Relaxed surfaces of Mg2PtAg (Fm-3m)

Miller indices refer to the conventional cell with roughly a = 6.4 Å. A slab's termination, or an adsorbate's site, needn't be the most stable one. Unless it was free, the lattice is the bulk crystal's, which may come from another functional.

A (110) slab (4 Ag, 8 Mg and 4 Pt atoms), relaxed in RPBE:
16
Lattice="4.6382 0 0 0 6.5595 0 0 0 21.3574" pbc="T T F"
Mg 2.319 1.566 7.156
Ag 0 3.28 7.208
Mg 2.319 4.993 7.156
Pt 0 0 7.418
Ag 2.319 0 9.528
Mg 0 1.645 9.55
Pt 2.319 3.28 9.478
Mg 0 4.914 9.55
Mg 2.319 1.635 11.808
Ag 0 3.28 11.83
Mg 2.319 4.925 11.808
Pt 0 0 11.88
Pt 2.319 3.28 13.94
Ag 2.319 0 14.149
Mg 0 1.714 14.201
Mg 0 4.846 14.201

A (110) slab with H added as an adsorbate (8 Ag, 1 H, 16 Mg and 8 Pt atoms), relaxed in RPBE with the first 16 atoms held:
33
Lattice="4.6382 6.5595 0 -4.6382 6.5595 0 0 0 21.3574" pbc="T T F"
Mg -2.319 4.993 5.906
Mg 2.319 4.993 5.906
Mg -2.319 8.126 5.906
Mg 2.319 8.126 5.906
Ag 0 3.28 5.958
Ag 0 9.839 5.958
Pt 0 0 6.168
Pt 0 6.559 6.168
Pt -2.319 3.28 8.228
Pt 2.319 3.28 8.228
Mg 0 1.645 8.3
Mg 0 4.914 8.3
Ag -2.319 6.559 8.278
Ag 2.319 6.559 8.278
Mg 0 8.205 8.3
Mg 0 11.474 8.3
Mg 2.349 4.891 10.542
Mg -2.289 8.228 10.542
Pt -0.007 0.024 10.64
Ag 0.008 3.28 10.562
Mg -2.315 4.948 10.569
Pt -0.007 6.535 10.64
Mg 2.324 8.171 10.569
Ag 0.09 9.839 10.624
Pt 2.293 3.28 12.707
Pt 2.265 9.839 12.738
Mg -0.056 1.714 12.923
Mg -0.056 4.845 12.923
Ag 2.279 6.454 12.884
Ag -2.36 6.665 12.884
Mg -0.012 8.271 12.944
Mg -0.012 11.408 12.944
H -1.314 3.28 14.026

A (110) slab with H added as an adsorbate (8 Ag, 1 H, 16 Mg and 8 Pt atoms), relaxed in RPBE with the first 16 atoms held:
33
Lattice="4.6382 6.5595 0 -4.6382 6.5595 0 0 0 21.3574" pbc="T T F"
Mg -2.319 4.993 5.906
Mg 2.319 4.993 5.906
Mg -2.319 8.126 5.906
Mg 2.319 8.126 5.906
Ag 0 3.28 5.958
Ag 0 9.839 5.958
Pt 0 0 6.168
Pt 0 6.559 6.168
Pt -2.319 3.28 8.228
Pt 2.319 3.28 8.228
Mg 0 1.645 8.3
Mg 0 4.914 8.3
Ag -2.319 6.559 8.278
Ag 2.319 6.559 8.278
Mg 0 8.205 8.3
Mg 0 11.474 8.3
Mg -2.319 4.884 10.545
Mg 2.319 8.235 10.545
Ag 0.06 3.28 10.596
Mg 2.319 4.966 10.56
Mg -2.319 8.153 10.56
Ag -0.06 9.839 10.596
Pt 0 0 10.656
Pt 0 6.559 10.656
Pt -2.319 3.28 12.715
Pt 2.319 3.28 12.756
Mg 0.028 1.727 12.945
Mg 0.028 4.833 12.945
Ag -2.319 6.451 12.883
Ag 2.319 6.668 12.883
Mg -0.028 8.286 12.945
Mg -0.028 11.392 12.945
H 2.319 3.28 14.368

A (110) slab with CO added as an adsorbate (8 Ag, 1 C, 16 Mg, 1 O and 8 Pt atoms), relaxed in RPBE with the first 16 atoms held:
34
Lattice="4.6382 6.5595 0 -4.6382 6.5595 0 0 0 21.3574" pbc="T T F"
Mg -2.319 4.993 5.906
Mg 2.319 4.993 5.906
Mg -2.319 8.126 5.906
Mg 2.319 8.126 5.906
Ag 0 3.28 5.958
Ag 0 9.839 5.958
Pt 0 0 6.168
Pt 0 6.559 6.168
Pt -2.319 3.28 8.228
Pt 2.319 3.28 8.228
Mg 0 1.645 8.3
Mg 0 4.914 8.3
Ag -2.319 6.559 8.278
Ag 2.319 6.559 8.278
Mg 0 8.205 8.3
Mg 0 11.474 8.3
Mg -2.319 4.897 10.539
Mg 2.319 8.222 10.539
Pt 0 0 10.63
Ag 0.057 3.28 10.599
Mg 2.319 4.927 10.577
Pt 0 6.559 10.63
Mg -2.319 8.192 10.577
Ag -0.057 9.839 10.599
Pt -2.319 3.28 12.695
Mg -0.019 1.696 12.907
Pt 2.319 3.28 12.925
Mg -0.019 4.863 12.907
Ag -2.319 6.498 12.867
Ag 2.319 6.62 12.867
Mg 0.019 8.256 12.907
Mg 0.019 11.423 12.907
C 2.319 3.279 14.821
O 2.319 3.278 15.987
